Relaxed structures: P63/mmc Tl(10-11) on Immm Rb2PtS2(011)

1 cell of Tl(10-11) on 1 of Rb2PtS2(011), with [1-210] along [100]; the film is strained by +4.1% and −3.4% in the plane and −0.2% along its normal. The learned potential PET-MAD placed the film on the substrate, for up to three pairs of terminations. DFT then relaxed up to 6 Å on each side of the interface, with the rest of the substrate held and the rest of the film rigid, and the same atoms of each slab alone.

The interface (4 Pt, 8 Rb, 8 S and 10 Tl atoms), relaxed in r2SCAN+rVV10:
30
Lattice="3.6415 0 0 -1.8208 6.0955 0 0 0 48" pbc="T T F"
Rb -0.003 1.667 6.631
S 1.816 4.385 7.137
Pt -0.006 5.28 8.369
S -0.006 0.124 9.576
Rb 1.817 2.886 10.195
Rb 0 5.963 12.397
S 0 2.629 12.969
Pt 1.821 3.538 14.195
S 0 4.448 15.421
Rb 0 1.114 15.993
Rb 1.821 4.194 18.23
S 1.821 0.86 18.802
Pt 0 1.769 20.028
S 1.821 2.679 21.254
Rb 0 5.441 21.826
Rb 0 2.421 24.041
S 1.82 5.17 24.632
Pt 1.821 0 25.845
S 0 0.93 27.044
Rb 1.826 3.648 27.659
Tl 0.064 0.691 30.084
Tl 0.027 4.048 31.002
Tl 1.831 1.867 32.837
Tl 1.827 5.264 33.482
Tl -0.036 3.348 35.469
Tl 1.783 0.584 36.011
Tl 1.782 4.579 38.086
Tl -0.036 1.807 38.645
Tl -0.035 5.809 40.759
Tl 1.796 2.981 41.309

The slab of Immm Rb2PtS2(011) alone (4 Pt, 8 Rb and 8 S atoms), relaxed in r2SCAN+rVV10:
20
Lattice="3.6415 0 0 -1.8208 6.0955 0 0 0 34.56" pbc="T T F"
Rb -0.003 1.667 6.799
S 1.816 4.385 7.305
Pt -0.006 5.28 8.537
S -0.006 0.124 9.744
Rb 1.817 2.886 10.363
Rb 0 5.963 12.565
S 0 2.629 13.137
Pt 1.821 3.538 14.363
S 0 4.448 15.589
Rb 0 1.114 16.161
Rb 1.821 4.194 18.398
S 1.821 0.86 18.97
Pt 0 1.769 20.196
S 1.821 2.679 21.422
Rb 0 5.441 21.994
Rb 0.001 2.416 24.203
S 1.821 5.195 24.809
Pt 1.821 0.024 26.034
S 0.001 0.923 27.273
Rb 1.823 3.643 27.72

The strained slab of P63/mmc Tl(10-11) alone (10 Tl atoms), relaxed in r2SCAN+rVV10:
10
Lattice="3.6415 0 0 -1.8208 6.0955 0 0 0 25.6" pbc="T T F"
Tl 0.095 0.543 7.339
Tl 0.042 3.856 7.858
Tl 1.862 1.813 9.951
Tl 1.838 5.138 10.505
Tl 0.014 3.158 12.524
Tl 1.833 0.395 13.065
Tl 1.832 4.39 15.14
Tl 0.014 1.618 15.699
Tl 0.015 5.62 17.813
Tl 1.846 2.792 18.364
